Relaxed point defects in ScHf4N5 (R-3m)

Each is one defect in a periodic cell, named by the atoms that it adds and removes. Nearby atoms may have rearranged, and its site needn't be the most stable one. Unless it was free, the lattice is the bulk crystal's, which may come from another functional.

In in place of one Hf atom (Hf35InN45Sc9), relaxed in r2SCAN:
90
Lattice="4.7945 8.3043 0 -9.589 0 0 0 -1.8454 13.0383" pbc="T T T"
Sc -4.794 2.77 0.001
Sc -6.39 5.537 0
Sc -3.199 5.537 0
N -7.948 0.898 1.314
N -4.794 0.922 1.318
N -1.641 0.898 1.314
N -6.4 3.688 1.325
N -3.189 3.688 1.325
N 0 3.741 1.314
N -4.794 6.465 1.327
N -1.598 6.458 1.318
N 1.598 6.458 1.318
In 0 1.845 2.5
Hf -6.372 1.844 2.602
Hf -3.217 1.844 2.602
Hf -4.794 4.609 2.601
Hf -1.608 4.628 2.601
Hf 1.608 4.628 2.601
Hf -3.186 7.367 2.603
Hf 0 7.385 2.6
Hf 3.186 7.367 2.603
N -6.401 0.003 3.901
N -3.188 0.003 3.901
N 0 0.002 3.913
N -4.794 2.768 3.909
N -1.595 2.767 3.913
N 1.595 2.767 3.913
N -3.195 5.538 3.907
N 0 5.528 3.9
N 3.195 5.538 3.907
Hf -7.986 0.919 5.228
Hf -4.794 0.918 5.207
Hf -1.603 0.919 5.228
Hf -6.369 3.707 5.226
Hf -3.22 3.707 5.226
Hf 0 3.699 5.232
Hf -4.794 6.431 5.228
Hf -1.593 6.462 5.214
Hf 1.593 6.462 5.214
N -4.794 -0.92 6.526
N 0 1.846 6.513
N -6.39 1.852 6.518
N -3.199 1.852 6.518
N -4.794 4.611 6.55
N -1.606 4.61 6.518
N 1.606 4.61 6.518
N -3.202 7.378 6.516
N 3.202 7.378 6.516
Hf -6.398 -0.001 7.826
Hf -3.191 -0.001 7.826
Hf 0 0.006 7.827
Hf -4.794 2.763 7.832
Hf -1.591 2.764 7.828
Hf 1.591 2.764 7.828
Hf -3.191 5.54 7.829
Hf 0 5.531 7.82
Hf 3.191 5.54 7.829
N -7.987 0.923 9.142
N -4.794 0.919 9.139
N -1.602 0.923 9.142
N -6.394 3.691 9.132
N -3.195 3.691 9.132
N 0 3.694 9.141
N -4.794 6.458 9.135
N -1.592 6.459 9.139
N 1.592 6.459 9.139
Hf -7.995 -0.923 10.44
Hf -4.794 -0.918 10.441
Hf -1.594 -0.923 10.44
Hf 0 1.842 10.435
Hf -6.389 1.851 10.438
Hf -3.2 1.851 10.438
Hf -4.794 4.609 10.445
Hf -1.605 4.612 10.439
Hf 1.605 4.612 10.439
N -6.394 -0.001 11.714
N -3.195 -0.001 11.714
N 0 0.001 11.727
N -4.794 2.766 11.716
N -1.596 2.765 11.718
N 1.596 2.765 11.718
N -3.196 5.539 11.72
N 0 5.538 11.707
N 3.196 5.539 11.72
Sc -7.975 0.931 13.021
Sc -1.614 0.931 13.021
Sc 0 3.709 13.024
Sc -4.794 6.439 13.018
Sc -1.583 6.45 13.024
Sc 1.583 6.45 13.024
